Relaxed structures: Fm-3m Pt(100) on Fm-3m ScS(100)

9 cells of Pt(100) on 5 of ScS(100), with [01-1] along [01-3]; the film is strained by −1.4% and −1.4% in the plane and +2.3% along its normal. The learned potential PET-MAD placed the film on the substrate, for up to three pairs of terminations. DFT then relaxed up to 6 Å on each side of the interface, with the rest of the substrate held and the rest of the film rigid, and the same atoms of each slab alone.

The interface (Pt54S25Sc25), relaxed in r2SCAN+rVV10:
104
Lattice="3.6805 7.3609 0 -7.3609 3.6805 0 0 0 38.4" pbc="T T F"
S -1.841 1.835 7.477
S -5.521 5.516 7.477
S -1.84 5.516 7.477
S 1.84 5.516 7.477
S -1.84 9.196 7.477
Sc -3.681 3.675 7.782
Sc 0 3.675 7.782
Sc -3.681 7.355 7.782
Sc 0 7.355 7.782
Sc -3.681 11.036 7.782
Sc -1.839 1.836 10.162
S -3.682 3.676 10.244
S -0.001 3.676 10.244
Sc -5.52 5.517 10.162
Sc -1.839 5.517 10.162
Sc 1.841 5.517 10.162
S -3.682 7.356 10.244
S -0.001 7.356 10.244
Sc -1.839 9.197 10.162
S -3.682 11.037 10.244
Sc 0 0 12.788
S -1.84 1.84 12.788
Sc -3.681 3.68 12.788
Sc 0 3.681 12.788
S -5.521 5.521 12.788
S -1.84 5.521 12.788
S 1.84 5.521 12.788
Sc -3.681 7.361 12.788
Sc 0 7.361 12.788
S -1.84 9.201 12.788
Sc -1.841 1.841 15.434
S -3.674 3.681 15.412
S -0.001 3.674 15.412
Sc -5.517 5.519 15.424
Sc -1.838 5.526 15.424
Sc 1.838 5.517 15.424
S -3.681 7.362 15.396
S 0 7.369 15.411
S 3.673 7.362 15.412
Sc -1.845 9.204 15.424
S -5.509 5.471 17.945
S -1.789 5.535 17.944
S 1.79 5.509 17.944
S -1.855 9.252 17.944
S -1.84 1.842 18.015
Sc 0.096 3.623 18.791
Sc -3.62 3.777 18.796
Sc 3.618 7.264 18.796
Sc -0.097 7.427 18.799
Sc -3.68 7.358 19.051
Pt -1.838 1.828 20.814
Pt -3.128 5.485 20.995
Pt -5.548 6.799 20.994
Pt -1.813 7.904 20.996
Pt -4.233 9.219 20.995
Pt -4.309 3.025 21.067
Pt -6.729 4.313 21.07
Pt -0.645 4.3 21.067
Pt 0.644 6.719 21.069
Pt -0.024 2.448 23.062
Pt -2.458 3.645 23.062
Pt -4.909 4.914 23.076
Pt 1.244 4.899 23.077
Pt -1.244 6.12 23.076
Pt -3.681 7.351 23.067
Pt 2.459 7.375 23.063
Pt 0.025 8.572 23.063
Pt -2.45 9.787 23.077
Pt -1.84 1.83 25.102
Pt -4.297 3.055 25.086
Pt -6.743 4.285 25.086
Pt -0.615 4.287 25.085
Pt -3.067 5.506 25.092
Pt -5.524 6.737 25.092
Pt 0.615 6.733 25.086
Pt -1.836 7.963 25.092
Pt -4.293 9.194 25.092
Pt 0 2.443 27.087
Pt -2.453 3.67 27.087
Pt -4.907 4.896 27.087
Pt 1.227 4.896 27.087
Pt -1.226 6.123 27.087
Pt -3.68 7.35 27.087
Pt 2.454 7.35 27.087
Pt 0 8.577 27.087
Pt -2.453 9.804 27.087
Pt -1.84 1.829 29.091
Pt -4.294 3.056 29.091
Pt -6.747 4.283 29.091
Pt -0.613 4.283 29.091
Pt -3.067 5.51 29.091
Pt -5.521 6.737 29.091
Pt 0.614 6.737 29.091
Pt -1.84 7.963 29.091
Pt -4.294 9.19 29.091
Pt 0 2.444 31.045
Pt -2.454 3.671 31.045
Pt -4.907 4.897 31.045
Pt 1.227 4.897 31.045
Pt -1.227 6.124 31.045
Pt -3.68 7.351 31.045
Pt 2.454 7.351 31.045
Pt 0 8.578 31.045
Pt -2.454 9.805 31.045

The strained slab of Fm-3m Pt(100) alone (Pt54), relaxed in r2SCAN+rVV10:
54
Lattice="3.6805 7.3609 0 -7.3609 3.6805 0 0 0 23.04" pbc="T T F"
Pt -1.842 1.837 6.552
Pt -4.295 3.064 6.552
Pt -6.749 4.29 6.552
Pt -0.614 4.291 6.552
Pt -3.068 5.518 6.552
Pt -5.522 6.744 6.552
Pt 0.613 6.744 6.552
Pt -1.84 7.971 6.552
Pt -4.295 9.197 6.552
Pt -0.001 2.45 8.524
Pt -2.454 3.677 8.524
Pt -4.908 4.904 8.524
Pt 1.226 4.903 8.524
Pt -1.227 6.131 8.524
Pt -3.681 7.357 8.524
Pt 2.453 7.357 8.524
Pt 0 8.584 8.524
Pt -2.454 9.811 8.524
Pt -1.842 1.835 10.52
Pt -4.295 3.062 10.519
Pt -6.749 4.288 10.519
Pt -0.615 4.288 10.519
Pt -3.068 5.515 10.52
Pt -5.522 6.742 10.52
Pt 0.612 6.742 10.52
Pt -1.841 7.969 10.52
Pt -4.295 9.195 10.52
Pt -0.002 2.446 12.518
Pt -2.456 3.673 12.518
Pt -4.91 4.9 12.518
Pt 1.225 4.9 12.518
Pt -1.229 6.127 12.518
Pt -3.683 7.353 12.518
Pt 2.451 7.353 12.518
Pt -0.002 8.58 12.518
Pt -2.456 9.807 12.518
Pt -1.843 1.833 14.522
Pt -4.296 3.059 14.522
Pt -6.75 4.286 14.522
Pt -0.616 4.286 14.522
Pt -3.07 5.513 14.522
Pt -5.523 6.74 14.522
Pt 0.611 6.74 14.522
Pt -1.843 7.967 14.522
Pt -4.296 9.193 14.522
Pt -0.002 2.447 16.476
Pt -2.456 3.674 16.476
Pt -4.91 4.901 16.476
Pt 1.225 4.901 16.476
Pt -1.229 6.128 16.476
Pt -3.683 7.354 16.476
Pt 2.451 7.354 16.476
Pt -0.002 8.581 16.476
Pt -2.456 9.808 16.476
